Relaxed structures: Fm-3m TiN(100) on P63/mmc Nb2GaC(0001)

7 cells of TiN(100) on 8 of Nb2GaC(0001), with [011] along [11-20]; the film is strained by +4.5% and +3.4% in the plane and −1.4% along its normal. The learned potential PET-MAD placed the film on the substrate, for up to three pairs of terminations. DFT then relaxed up to 6 Å on each side of the interface, with the rest of the substrate held and the rest of the film rigid, and the same atoms of each slab alone.

The interface (16 C, 16 Ga, 42 N, 32 Nb and 42 Ti atoms), relaxed in r2SCAN+rVV10:
148
Lattice="3.1261 0 0 0 21.6586 0 0 0 38.4" pbc="T T F"
Ga 0.003 1.801 7.207
Ga 1.566 4.508 7.207
Ga 0.003 7.216 7.207
Ga 1.566 9.923 7.207
Ga 0.003 12.63 7.207
Ga 1.566 15.338 7.207
Ga 0.003 18.045 7.207
Ga 1.566 20.752 7.207
Nb 1.561 0.902 9.308
Nb 3.124 3.61 9.308
Nb 1.561 6.317 9.308
Nb 3.124 9.024 9.308
Nb 1.561 11.732 9.308
Nb 3.124 14.439 9.308
Nb 1.561 17.146 9.308
Nb 3.124 19.853 9.308
C 3.123 0 10.533
C 1.56 2.707 10.533
C 3.123 5.414 10.533
C 1.56 8.122 10.533
C 3.123 10.829 10.533
C 1.56 13.536 10.533
C 3.123 16.244 10.533
C 1.56 18.951 10.533
Nb 3.124 1.805 11.758
Nb 1.56 4.512 11.758
Nb 3.124 7.219 11.758
Nb 1.56 9.927 11.758
Nb 3.124 12.634 11.758
Nb 1.56 15.341 11.758
Nb 3.124 18.049 11.758
Nb 1.56 20.756 11.758
Ga 1.563 0.902 13.92
Ga 0 3.61 13.92
Ga 1.563 6.317 13.92
Ga 0 9.024 13.92
Ga 1.563 11.732 13.92
Ga 0 14.439 13.92
Ga 1.563 17.146 13.92
Ga 0 19.854 13.92
Nb 1.562 4.514 15.993
Nb 3.125 7.213 15.97
Nb 1.562 9.898 16.038
Nb 3.125 1.862 16.12
Nb 3.125 12.572 16.152
Nb 1.562 15.304 16.16
Nb 3.125 18.062 16.174
Nb 1.562 20.808 16.157
C 3.125 5.466 17.144
C 1.562 8.085 17.164
C 3.125 0.105 17.35
C 1.562 2.8 17.334
C 3.125 10.717 17.3
C 1.562 13.409 17.4
C 3.125 16.22 17.361
C 1.562 18.964 17.416
Nb 1.562 6.317 18.445
Nb 3.126 8.789 18.433
Nb 3.125 3.862 18.472
Nb 1.562 1.08 18.608
Nb 1.562 11.465 18.62
Nb 3.125 14.297 18.579
Nb 1.562 17.11 18.625
Nb 3.125 19.957 18.576
N 1.561 4.627 20.267
N 1.561 7.875 20.361
N 1.561 14.139 20.603
N 1.561 20.099 20.572
Ti 3.125 6.324 20.73
N 1.561 1.44 20.774
N 1.561 11.143 20.784
N 1.561 17.119 20.795
Ti 3.124 2.874 20.87
Ti 3.124 9.703 20.869
Ti 3.124 12.603 20.921
Ti 3.124 15.669 20.938
Ti 3.124 18.568 20.918
Ti 3.124 21.643 20.934
Ti 1.561 4.737 22.741
Ti 1.561 7.83 22.744
N 3.124 3.159 22.848
N 3.124 6.286 22.768
N 3.124 0.035 22.913
Ti 1.561 1.572 22.883
N 3.124 9.411 22.851
Ti 1.561 10.996 22.881
N 3.124 12.542 22.91
Ti 1.561 14.079 22.878
N 3.124 15.589 22.918
Ti 1.561 17.12 22.904
N 3.124 18.647 22.91
Ti 1.561 20.16 22.871
Ti 3.124 0.079 24.943
N 1.561 1.639 24.947
Ti 3.124 3.218 24.895
N 1.561 4.745 24.875
Ti 3.124 6.282 24.851
N 1.561 7.825 24.878
Ti 3.124 9.358 24.895
N 1.561 10.934 24.948
Ti 3.125 12.486 24.941
N 1.561 14.034 24.954
Ti 3.125 15.567 24.956
N 1.561 17.119 24.966
Ti 3.124 18.669 24.955
N 1.561 20.199 24.95
N 0.001 0.098 26.995
Ti 1.56 1.645 27.016
N 0.001 3.192 26.995
Ti 1.56 4.739 27.016
N 0.001 6.286 26.995
Ti 1.56 7.833 27.016
N 0.001 9.38 26.995
Ti 1.56 10.927 27.016
N 0.001 12.474 26.995
Ti 1.56 14.021 27.016
N 0.001 15.568 26.995
Ti 1.56 17.115 27.016
N 0.001 18.662 26.995
Ti 1.56 20.209 27.016
Ti 3.125 0.097 29.075
N 1.564 1.644 29.095
Ti 3.125 3.191 29.075
N 1.564 4.738 29.095
Ti 3.125 6.285 29.075
N 1.564 7.832 29.095
Ti 3.125 9.379 29.075
N 1.564 10.927 29.095
Ti 3.125 12.473 29.075
N 1.564 14.021 29.095
Ti 3.125 15.567 29.075
N 1.564 17.115 29.095
Ti 3.125 18.661 29.075
N 1.564 20.209 29.095
Ti 1.564 1.643 31.04
Ti 1.564 4.737 31.04
Ti 1.564 7.831 31.04
Ti 1.564 10.925 31.04
Ti 1.564 14.019 31.04
Ti 1.564 17.113 31.04
Ti 1.564 20.208 31.04
N 0.003 0.098 31.188
N 0.003 3.192 31.188
N 0.003 6.286 31.188
N 0.003 9.38 31.188
N 0.003 12.474 31.188
N 0.003 15.569 31.188
N 0.003 18.663 31.188

The strained slab of Fm-3m TiN(100) alone (42 N and 42 Ti atoms), relaxed in r2SCAN+rVV10:
84
Lattice="3.1261 0 0 0 21.6586 0 0 0 24" pbc="T T F"
N 1.561 1.646 6.781
N 1.561 4.74 6.781
N 1.561 7.834 6.781
N 1.561 10.928 6.781
N 1.561 14.022 6.781
N 1.561 17.116 6.781
N 1.561 20.21 6.781
Ti 3.124 0.098 6.926
Ti 3.124 3.192 6.926
Ti 3.124 6.286 6.926
Ti 3.124 9.38 6.926
Ti 3.124 12.474 6.926
Ti 3.124 15.569 6.926
Ti 3.124 18.663 6.926
N 3.124 0.099 8.87
Ti 1.561 1.646 8.904
N 3.124 3.193 8.87
Ti 1.561 4.74 8.904
N 3.124 6.287 8.87
Ti 1.561 7.834 8.904
N 3.124 9.381 8.87
Ti 1.561 10.928 8.904
N 3.124 12.475 8.87
Ti 1.561 14.022 8.904
N 3.124 15.569 8.87
Ti 1.561 17.116 8.904
N 3.124 18.663 8.87
Ti 1.561 20.21 8.904
Ti 3.124 0.099 10.952
N 1.561 1.646 10.984
Ti 3.124 3.193 10.952
N 1.561 4.74 10.984
Ti 3.124 6.287 10.952
N 1.561 7.834 10.984
Ti 3.124 9.381 10.952
N 1.561 10.928 10.984
Ti 3.124 12.475 10.952
N 1.561 14.022 10.984
Ti 3.124 15.569 10.952
N 1.561 17.116 10.984
Ti 3.124 18.663 10.952
N 1.561 20.21 10.984
N 0 0.099 13.03
Ti 1.559 1.646 13.05
N 0 3.193 13.03
Ti 1.559 4.74 13.05
N 0 6.287 13.03
Ti 1.559 7.834 13.05
N 0 9.381 13.03
Ti 1.559 10.929 13.05
N 0 12.475 13.03
Ti 1.559 14.023 13.05
N 0 15.569 13.03
Ti 1.559 17.117 13.05
N 0 18.663 13.03
Ti 1.559 20.211 13.05
Ti 3.125 0.098 15.11
N 1.563 1.646 15.129
Ti 3.125 3.192 15.11
N 1.563 4.74 15.129
Ti 3.125 6.286 15.11
N 1.563 7.834 15.129
Ti 3.125 9.38 15.11
N 1.563 10.928 15.129
Ti 3.125 12.474 15.11
N 1.563 14.022 15.129
Ti 3.125 15.568 15.11
N 1.563 17.116 15.129
Ti 3.125 18.662 15.11
N 1.563 20.21 15.129
Ti 1.563 1.644 17.074
Ti 1.563 4.739 17.074
Ti 1.563 7.833 17.074
Ti 1.563 10.927 17.074
Ti 1.563 14.021 17.074
Ti 1.563 17.115 17.074
Ti 1.563 20.209 17.074
N 0.003 0.099 17.222
N 0.003 3.193 17.222
N 0.003 6.288 17.222
N 0.003 9.382 17.222
N 0.003 12.476 17.222
N 0.003 15.57 17.222
N 0.003 18.664 17.222
